Relaxed crystal structures

Zn3WO5 (P-62c), relaxed in r2SCAN:
{"group": "P-62c", "cell": {"a": 5.427, "c": 9.167}, "sites": [["Zn", "6g", 0.2653, 0, 0], ["W", "2c", "1/3", "2/3", 0.25], ["O", "4f", "1/3", "2/3", 0.0299], ["O", "6h", 0.008, 0.3336, 0.25]]}

Zn3WO5 (P3), relaxed in r2SCAN:
{"group": "P3", "cell": {"a": 5.803, "c": 10.461}, "sites": [["W", "3d", 0.1425, 0.8496, 0], ["O", "1a", 0, 0, 0.1381], ["O", "3d", 0.4905, 0.5113, 0.1069], ["O", "1b", "1/3", "2/3", 0.9006], ["O", "3d", 0.8436, 0.1732, 0.886], ["Zn", "1b", "1/3", "2/3", 0.2575], ["Zn", "1c", "2/3", "1/3", 0.1976], ["Zn", "1a", 0, 0, 0.3295], ["O", "1c", "2/3", "1/3", 0.3791], ["O", "3d", 0.2111, 0.8547, 0.3798], ["Zn", "3d", 0.5454, 0.0098, 0.4755], ["O", "3d", 0.6569, 0.0044, 0.6512], ["Zn", "1b", "1/3", "2/3", 0.7108], ["Zn", "1c", "2/3", "1/3", 0.7554], ["Zn", "1a", 0, 0, 0.6659]]}

Zn3WO5 (Cmc21), relaxed in r2SCAN:
{"group": "Cmc2_1", "cell": {"a": 14.275, "b": 16.366, "c": 5.49}, "sites": [["W", "4a", 0, 0.7904, 0.25], ["W", "8b", 0.0929, 0.6597, 0.3175], ["O", "4a", 0, 0.6897, 1.0217], ["O", "8b", 0.2078, 0.6973, 0.1467], ["O", "8b", 0.0982, 0.8339, 0.004], ["O", "8b", 0.1064, 0.5536, 0.1467], ["O", "8b", 0.3228, 0.4991, -0.2091], ["O", "8b", 0.0964, 0.7656, 0.5086], ["O", "4a", 0, 0.6104, 0.5461], ["O", "4a", 0, 0.8981, 0.4643], ["O", "8b", 0.1804, 0.6318, 0.6164], ["Zn", "4a", 0, 0.8023, 0.7601], ["Zn", "8b", 0.1943, 0.7398, 0.8149], ["Zn", "8b", 0.1144, 0.9413, 0.5468], ["Zn", "8b", 0.1078, 0.5518, 0.8007], ["Zn", "8b", 0.299, 0.5879, 0.5365]]}

Zn3WO5 (P3), relaxed in r2SCAN:
{"group": "P3", "cell": {"a": 5.836, "c": 21.11}, "sites": [["W", "3d", 0.1563, 0.8636, 0], ["O", "1a", 0, 0, 0.0686], ["O", "3d", 0.4857, 0.5046, 0.0527], ["O", "1b", "1/3", "2/3", 0.9518], ["O", "3d", 0.82, 0.1404, 0.9423], ["Zn", "1b", "1/3", "2/3", 0.1247], ["Zn", "1c", "2/3", "1/3", 0.0973], ["Zn", "1a", 0, 0, 0.1641], ["O", "1c", "2/3", "1/3", 0.1886], ["O", "3d", 0.1794, 0.8222, 0.1864], ["Zn", "3d", 0.5017, 0.0015, 0.2336], ["W", "3d", 0.8143, 0.1862, 0.3833], ["O", "1c", "2/3", "1/3", 0.4517], ["O", "3d", 0.1572, 0.841, 0.4358], ["O", "1a", 0, 0, 0.3377], ["O", "3d", 0.5069, 0.4923, 0.325], ["Zn", "1a", 0, 0, 0.5091], ["Zn", "1b", "1/3", "2/3", 0.4809], ["Zn", "1c", "2/3", "1/3", 0.5459], ["O", "1b", "1/3", "2/3", 0.5718], ["O", "3d", 0.8892, 0.1986, 0.5697], ["Zn", "3d", 0.23, 0.3416, 0.6161], ["O", "3d", 0.3258, 0.3346, 0.7057], ["Zn", "3d", 0.3412, 0.0078, 0.7333], ["O", "3d", 0.3338, -0.0058, 0.8257], ["Zn", "3d", 0.9955, 0.6624, 0.8541]]}

Zn2WO4 (R3m), no spin, relaxed in r2SCAN:
{"group": "R3m", "cell": {"a": 5.92, "c": 24.021}, "sites": [["Zn", "3a", 0, 0, 0], ["Zn", "3a", 0, 0, 0.2968], ["Zn", "3a", 0, 0, 0.6055], ["Zn", "9b", 0.1677, 0.8323, 0.3909], ["W", "9b", 0.1466, 0.8534, 0.8555], ["O", "3a", 0, 0, 0.1497], ["O", "3a", 0, 0, 0.6858], ["O", "3a", 0, 0, 0.9154], ["O", "9b", 0.158, 0.842, 0.234], ["O", "9b", 0.1759, 0.8241, 0.4712], ["O", "9b", 0.1787, 0.8213, 0.0171]]}

Zn3WO5 (P3), relaxed in r2SCAN:
{"group": "P3", "cell": {"a": 5.854, "c": 20.757}, "sites": [["W", "3d", 0.1461, 0.8542, 0], ["O", "1a", 0, 0, 0.0693], ["O", "3d", 0.4888, 0.5094, 0.0527], ["O", "1b", "1/3", "2/3", 0.9494], ["O", "3d", 0.8351, 0.1644, 0.9433], ["Zn", "1b", "1/3", "2/3", 0.855], ["Zn", "1c", "2/3", "1/3", 0.8911], ["W", "3d", 0.8544, 0.1439, 0.7631], ["O", "1a", 0, 0, 0.8319], ["O", "3d", 0.5118, 0.4891, 0.8164], ["O", "1c", "2/3", "1/3", 0.7143], ["O", "3d", 0.1621, 0.8415, 0.7045], ["Zn", "1c", "2/3", "1/3", 0.6209], ["Zn", "3d", 0.1856, 0.8465, 0.6074], ["O", "1a", 0, 0, 0.5713], ["O", "3d", 0.4908, 0.4761, 0.5699], ["Zn", "1a", 0, 0, 0.477], ["Zn", "1b", "1/3", "2/3", 0.4783], ["Zn", "1c", "2/3", "1/3", 0.4894], ["O", "3d", 0.3301, -0.002, 0.4502], ["Zn", "3d", 0.3257, 0.0011, 0.3569], ["O", "3d", 0.6582, 0.0022, 0.3267], ["Zn", "3d", 0.5597, 0.0081, 0.237], ["O", "3d", 0.2207, 0.8625, 0.1887], ["O", "1c", "2/3", "1/3", 0.1909], ["Zn", "1a", 0, 0, 0.1676], ["Zn", "1b", "1/3", "2/3", 0.1285], ["Zn", "1c", "2/3", "1/3", 0.0992]]}

Zn3WO5 (P1), relaxed in r2SCAN:
{"group": "P1", "cell": {"a": 5.688, "b": 5.673, "c": 23.152, "alpha": 91.45, "beta": 85.68, "gamma": 119.26}, "sites": [["W", "1a", 0.147, 0.853, 0], ["W", "1a", 0.1465, 0.2915, -0.0013], ["W", "1a", 0.7085, 0.8519, -0.0008], ["O", "1a", 0.978, 0.9977, 0.0618], ["O", "1a", 0.4711, 0.5063, 0.0497], ["O", "1a", 0.47, 0.9721, 0.0509], ["O", "1a", 0.006, 0.5082, 0.0506], ["O", "1a", 0.352, 0.6713, 0.9535], ["O", "1a", 0.8453, 0.1682, 0.9491], ["O", "1a", 0.851, 0.6674, 0.9476], ["O", "1a", 0.3532, 0.1693, 0.9477], ["Zn", "1a", 0.2962, 0.6567, 0.1142], ["Zn", "1a", 0.6388, 0.3259, 0.0862], ["O", "1a", 0.6073, 0.3216, 0.1721], ["O", "1a", 0.1127, 0.8182, 0.1676], ["O", "1a", 0.1106, 0.324, 0.1672], ["O", "1a", 0.6082, 0.8209, 0.1672], ["W", "1a", 0.7805, 0.131, 0.2181], ["W", "1a", 0.7815, 0.6931, 0.2181], ["W", "1a", 0.2179, 0.1298, 0.2181], ["O", "1a", 0.9065, 0.9801, 0.2806], ["O", "1a", 0.4187, 0.473, 0.2688], ["O", "1a", 0.42, 0.0009, 0.2696], ["O", "1a", 0.8901, 0.4709, 0.2696], ["Zn", "1a", 0.2268, 0.6456, 0.3128], ["Zn", "1a", 0.5574, 0.3112, 0.3265], ["O", "1a", 0.1969, 0.6487, 0.3954], ["O", "1a", 0.528, 0.3161, 0.4057], ["O", "1a", 0.8592, 0.9855, 0.4079], ["Zn", "1a", 0.1721, 0.9728, 0.4284], ["Zn", "1a", 0.865, 0.3143, 0.4308], ["Zn", "1a", 0.5264, 0.6658, 0.4286], ["O", "1a", 0.162, 0.975, 0.5133], ["O", "1a", 0.8294, 0.3182, 0.5159], ["O", "1a", 0.4881, 0.6425, 0.5135], ["Zn", "1a", 0.8161, 0.9707, 0.539], ["Zn", "1a", 0.1536, 0.6463, 0.5429], ["Zn", "1a", 0.4774, 0.3065, 0.54], ["O", "1a", 0.7858, 0.962, 0.6244], ["O", "1a", 0.1286, 0.6437, 0.6276], ["O", "1a", 0.443, 0.297, 0.6251], ["Zn", "1a", 0.1062, 0.9693, 0.6555], ["Zn", "1a", 0.7801, 0.3025, 0.6456], ["Zn", "1a", 0.4505, 0.6331, 0.6549], ["O", "1a", 0.0664, 0.9622, 0.7425], ["O", "1a", 0.7556, 0.3085, 0.7286], ["O", "1a", 0.4292, 0.6225, 0.7407], ["Zn", "1a", 0.7279, 0.9847, 0.765], ["Zn", "1a", 0.0699, 0.6172, 0.7611], ["Zn", "1a", 0.4122, 0.2734, 0.7648], ["O", "1a", 0.5074, 0.0749, 0.8295], ["O", "1a", 0.0317, 0.4831, 0.8387], ["Zn", "1a", 0.3066, 0.7616, 0.874], ["Zn", "1a", 0.7149, 0.3262, 0.8899]]}

Zn3WO5 (P3), relaxed in r2SCAN:
{"group": "P3", "cell": {"a": 5.664, "c": 23.393}, "sites": [["W", "3d", 0.1468, 0.8532, 0], ["O", "1a", 0, 0, 0.0621], ["O", "3d", 0.4919, 0.5082, 0.0489], ["O", "1b", "1/3", "2/3", 0.9536], ["O", "3d", 0.833, 0.1671, 0.9484], ["Zn", "1b", "1/3", "2/3", 0.8716], ["Zn", "1c", "2/3", "1/3", 0.8995], ["W", "3d", 0.8515, 0.1485, 0.7827], ["O", "1a", 0, 0, 0.8439], ["O", "3d", 0.5078, 0.4921, 0.8315], ["O", "1c", "2/3", "1/3", 0.741], ["O", "3d", 0.1602, 0.8397, 0.7244], ["Zn", "1b", "1/3", "2/3", 0.6798], ["Zn", "1a", 0, 0, 0.6667], ["O", "1a", 0, 0, 0.5891], ["O", "1b", "1/3", "2/3", 0.5994], ["O", "1c", "2/3", "1/3", 0.5954], ["Zn", "3d", 0.6548, 0.0101, 0.566], ["O", "3d", 0.6614, -0.0028, 0.4832], ["Zn", "1a", 0, 0, 0.4576], ["Zn", "1b", "1/3", "2/3", 0.4526], ["Zn", "1c", "2/3", "1/3", 0.454], ["O", "1a", 0, 0, 0.375], ["O", "1b", "1/3", "2/3", 0.3696], ["O", "1c", "2/3", "1/3", 0.371], ["Zn", "3d", 0.6746, 0.0014, 0.343], ["O", "3d", 0.6974, 0.0064, 0.2606], ["Zn", "3d", 0.365, 0.0036, 0.2288], ["O", "1b", "1/3", "2/3", 0.1839], ["O", "1c", "2/3", "1/3", 0.1752], ["Zn", "1b", "1/3", "2/3", 0.1081], ["Zn", "1c", "2/3", "1/3", 0.0973]]}

Zn10W3O16 (P3), no spin, relaxed in r2SCAN:
{"group": "P3", "cell": {"a": 5.627, "c": 13.236}, "sites": [["W", "3d", 0.1493, 0.8507, 0], ["O", "1a", 0, 0, 0.1091], ["O", "3d", 0.4949, 0.505, 0.0854], ["O", "1b", "1/3", "2/3", 0.9247], ["O", "3d", 0.837, 0.1629, 0.8996], ["Zn", "1c", "2/3", "1/3", 0.812], ["Zn", "1a", 0, 0, 0.7963], ["O", "1a", 0, 0, 0.6615], ["O", "1c", "2/3", "1/3", 0.6723], ["O", "1b", "1/3", "2/3", 0.6659], ["Zn", "3d", 0.65, -0.0134, 0.6103], ["O", "3d", 0.6933, 0.0068, 0.4674], ["Zn", "3d", 0.3632, 0.0032, 0.4091], ["O", "1b", "1/3", "2/3", 0.3257], ["O", "1c", "2/3", "1/3", 0.3125], ["Zn", "1b", "1/3", "2/3", 0.1927], ["Zn", "1c", "2/3", "1/3", 0.1765]]}

Zn3WO5 (P-62m), relaxed in r2SCAN:
{"group": "P-62m", "cell": {"a": 5.595, "c": 24.68}, "sites": [["W", "6i", 0.271, 0, 0.2501], ["O", "2e", 0, 0, 0.3063], ["O", "4h", "1/3", "2/3", 0.278], ["Zn", "2e", 0, 0, 0.4025], ["Zn", "4h", "1/3", "2/3", 0.4024], ["O", "6i", 0.6655, 0, 0.401], ["Zn", "3g", 0.6665, 0, 0.5], ["O", "1b", 0, 0, 0.5], ["O", "2d", "1/3", "2/3", 0.5], ["O", "6i", 0.6981, 0, 0.2045], ["Zn", "6i", 0.6662, 0, 0.098], ["O", "2e", 0, 0, 0.0947], ["O", "4h", "1/3", "2/3", 0.101], ["Zn", "1a", 0, 0, 0], ["Zn", "2c", "1/3", "2/3", 0], ["O", "3f", 0.6646, 0, 0]]}

Zn3SnO5 (P63/mmc), no spin, relaxed in r2SCAN:
{"group": "P6_3/mmc", "cell": {"a": 3.309, "c": 23.052}, "sites": [["Zn", "2c", "1/3", "2/3", 0.25], ["Zn", "4f", "1/3", "2/3", 0.6491], ["Sn", "2a", 0, 0, 0], ["O", "2d", "1/3", "2/3", 0.75], ["O", "4f", "1/3", "2/3", 0.1487], ["O", "4f", "1/3", "2/3", 0.5407]]}

Zn3WO5 (P3), relaxed in r2SCAN:
{"group": "P3", "cell": {"a": 5.769, "c": 22.662}, "sites": [["W", "3d", 0.1468, 0.8536, 0], ["O", "1a", 0, 0, 0.064], ["O", "3d", 0.4887, 0.5097, 0.0502], ["O", "1b", "1/3", "2/3", 0.9534], ["O", "3d", 0.8333, 0.1662, 0.9482], ["Zn", "1b", "1/3", "2/3", 0.866], ["Zn", "1c", "2/3", "1/3", 0.8959], ["W", "3d", 0.8531, 0.1468, 0.779], ["O", "1a", 0, 0, 0.8421], ["O", "3d", 0.511, 0.489, 0.8304], ["O", "1c", "2/3", "1/3", 0.7366], ["O", "3d", 0.1656, 0.8347, 0.7263], ["Zn", "1b", "1/3", "2/3", 0.6825], ["O", "1b", "1/3", "2/3", 0.6001], ["Zn", "3d", 0.333, 0.9667, 0.5523], ["O", "3d", 0.7042, 0.0381, 0.5283], ["Zn", "3d", 0.6741, 0.0094, 0.442], ["O", "3d", 0.3307, -0.0077, 0.4159], ["Zn", "3d", 0.3229, -0.0041, 0.3294], ["O", "3d", 0.6603, 0.0044, 0.3031], ["Zn", "3d", 0.566, 0.0099, 0.2194], ["O", "3d", 0.2232, 0.8666, 0.1758], ["O", "1c", "2/3", "1/3", 0.1766], ["Zn", "1a", 0, 0, 0.1517], ["Zn", "1b", "1/3", "2/3", 0.1189], ["Zn", "1c", "2/3", "1/3", 0.0922]]}

Zn10W3O16 (P3), no spin, relaxed in r2SCAN:
{"group": "P3", "cell": {"a": 5.811, "c": 12.44}, "sites": [["W", "3d", 0.1475, 0.8526, 0], ["O", "1a", 0, 0, 0.1155], ["O", "3d", 0.4909, 0.5067, 0.0907], ["O", "1b", "1/3", "2/3", 0.9227], ["O", "3d", 0.8367, 0.1631, 0.9033], ["Zn", "1c", "2/3", "1/3", 0.8281], ["O", "1c", "2/3", "1/3", 0.6775], ["Zn", "3d", 0.3602, 0.0357, 0.5926], ["O", "3d", 0.659, 0.961, 0.5477], ["Zn", "3d", 0.5686, -0.0016, 0.3968], ["O", "3d", 0.2302, 0.8723, 0.3136], ["O", "1c", "2/3", "1/3", 0.3306], ["Zn", "1a", 0, 0, 0.2747], ["Zn", "1b", "1/3", "2/3", 0.2116], ["Zn", "1c", "2/3", "1/3", 0.1726]]}

Zn7W3O13 (P1), no spin, relaxed in r2SCAN:
{"group": "P1", "cell": {"a": 5.689, "b": 5.633, "c": 10.088, "alpha": 89.33, "beta": 85.1, "gamma": 119.86}, "sites": [["W", "1a", 0.147, 0.853, 0], ["W", "1a", 0.1531, 0.3061, 0.0012], ["W", "1a", 0.7076, 0.8638, -0.0062], ["O", "1a", -0.0412, -0.0131, 0.1484], ["O", "1a", 0.4727, 0.5104, 0.1171], ["O", "1a", 0.4795, 0.9872, 0.0977], ["O", "1a", -0.0102, 0.4959, 0.1048], ["O", "1a", 0.3588, 0.6886, 0.887], ["O", "1a", 0.8882, 0.1941, 0.8661], ["O", "1a", 0.8604, 0.6899, 0.8761], ["O", "1a", 0.3634, 0.1873, 0.8818], ["Zn", "1a", 0.6247, 0.3006, 0.2087], ["Zn", "1a", 0.6041, 0.7761, 0.2857], ["O", "1a", 0.73, 0.5488, 0.3628], ["O", "1a", 0.442, 0.973, 0.3646], ["Zn", "1a", 0.5515, 0.2476, 0.5056], ["Zn", "1a", 1.0712, 0.7458, 0.4286], ["O", "1a", 0.6825, 0.0784, 0.6308], ["O", "1a", 0.3617, 0.3779, 0.6269], ["O", "1a", 1.0357, 0.7278, 0.6215], ["Zn", "1a", 0.3615, 0.7103, 0.6782], ["Zn", "1a", 0.7068, 0.3773, 0.7538], ["Zn", "1a", 1.0051, 0.0581, 0.6734]]}

Zn3WO5 (P1), relaxed in r2SCAN:
{"group": "P1", "cell": {"a": 5.682, "b": 5.658, "c": 22.894, "alpha": 92.14, "beta": 87.76, "gamma": 119.82}, "sites": [["W", "1a", 0.147, 0.853, 0.0005], ["W", "1a", 0.1468, 0.3007, 0.0004], ["W", "1a", 0.7087, 0.8581, 0.9966], ["O", "1a", 0.9806, 0.0079, 0.0649], ["O", "1a", 0.4863, 0.5252, 0.051], ["O", "1a", 0.4941, -0.0061, 0.0459], ["O", "1a", 0.0102, 0.515, 0.0477], ["O", "1a", 0.3392, 0.6655, 0.9513], ["O", "1a", 0.8478, 0.1683, 0.9452], ["O", "1a", 0.845, 0.666, 0.9462], ["O", "1a", 0.3431, 0.168, 0.9489], ["Zn", "1a", 0.3409, 0.6481, 0.8657], ["Zn", "1a", 0.6738, 0.3243, 0.895], ["O", "1a", 0.0139, 0.9811, 0.8401], ["O", "1a", 0.5255, 0.4681, 0.8287], ["O", "1a", 0.5259, 1.0009, 0.8278], ["O", "1a", -0.008, 0.4714, 0.8282], ["W", "1a", 0.8746, 0.1253, 0.7772], ["W", "1a", 0.8702, 0.6825, 0.7769], ["W", "1a", 0.3134, 0.1182, 0.777], ["O", "1a", 0.6916, 0.3016, 0.7302], ["O", "1a", 0.1791, 0.8056, 0.7212], ["O", "1a", 0.205, 0.3191, 0.7278], ["O", "1a", 0.693, 0.8102, 0.7237], ["Zn", "1a", 0.7449, 0.2392, 0.643], ["Zn", "1a", 0.4117, 0.5788, 0.6558], ["Zn", "1a", 0.0824, 0.8975, 0.6384], ["O", "1a", 0.082, 0.2349, 0.6176], ["O", "1a", 0.4245, 0.8994, 0.6158], ["O", "1a", 0.7422, 0.5671, 0.6163], ["Zn", "1a", 0.0942, 0.2297, 0.5324], ["Zn", "1a", 0.4308, 0.8887, 0.5311], ["Zn", "1a", 0.754, 0.5567, 0.5305], ["O", "1a", 0.763, 0.2207, 0.5029], ["O", "1a", 0.0988, 0.8908, 0.5049], ["O", "1a", 0.4258, 0.5522, 0.5017], ["Zn", "1a", 0.769, 0.2061, 0.4174], ["Zn", "1a", 0.1173, 0.8909, 0.4198], ["Zn", "1a", 0.4311, 0.5448, 0.4165], ["O", "1a", 0.1046, 0.2076, 0.3878], ["O", "1a", 0.4404, 0.8759, 0.3863], ["O", "1a", 0.7801, 0.5514, 0.3957], ["Zn", "1a", 0.1108, 0.2112, 0.3016], ["Zn", "1a", 0.4629, 0.8646, 0.2992], ["Zn", "1a", 0.8146, 0.5712, 0.3132], ["O", "1a", 0.7838, 0.2228, 0.2775], ["O", "1a", 0.4673, 0.5189, 0.2773], ["O", "1a", 0.1274, 0.8741, 0.2719], ["Zn", "1a", 0.5913, 0.3223, 0.2189], ["Zn", "1a", 0.1019, 0.8232, 0.1854], ["O", "1a", 0.7512, 0.605, 0.1587], ["O", "1a", 0.4676, 0.0216, 0.1623], ["Zn", "1a", 0.6004, 0.8082, 0.1205], ["Zn", "1a", 0.6576, 0.3389, 0.0895]]}

Zn3WO5 (Pmc21), relaxed in r2SCAN:
{"group": "Pmc2_1", "cell": {"a": 28.334, "b": 5.379, "c": 5.279}, "sites": [["Zn", "2a", 0, 0.1723, 0], ["Zn", "2b", 0.5, 0.192, 0.1885], ["Zn", "4c", 0.0582, 0.3269, 0.5], ["Zn", "4c", 0.116, 0.1754, 0.0013], ["Zn", "4c", 0.1748, 0.3182, 0.5008], ["Zn", "4c", 0.2337, 0.2046, -0.0105], ["Zn", "4c", 0.4404, 0.2918, 0.6994], ["W", "4c", 0.2999, 0.2657, 0.4607], ["W", "4c", 0.3745, 0.2348, 0.2304], ["O", "2a", 0, 0.1716, 0.3736], ["O", "2b", 0.5, 0.1514, 0.8168], ["O", "4c", 0.058, 0.3292, 0.8735], ["O", "4c", 0.1164, 0.1683, 0.3746], ["O", "4c", 0.1734, 0.3381, 0.8738], ["O", "4c", 0.2322, 0.1471, 0.371], ["O", "4c", 0.2788, 0.4232, 0.7913], ["O", "4c", 0.313, 0.0563, 0.1443], ["O", "4c", 0.3614, 0.4435, 0.5473], ["O", "4c", 0.3957, 0.0751, 0.9012], ["O", "4c", 0.4423, 0.3565, 0.3189]]}

WO2 (P21/c), no spin, relaxed in r2SCAN:
{"group": "P2_1/c", "cell": {"a": 5.55, "b": 4.911, "c": 5.672, "beta": 120.59}, "sites": [["W", "4e", 0.2288, 0.9929, 0.0146], ["O", "4e", 0.1138, 0.2206, 0.2356], ["O", "4e", 0.3901, 0.6986, 0.2975]]}
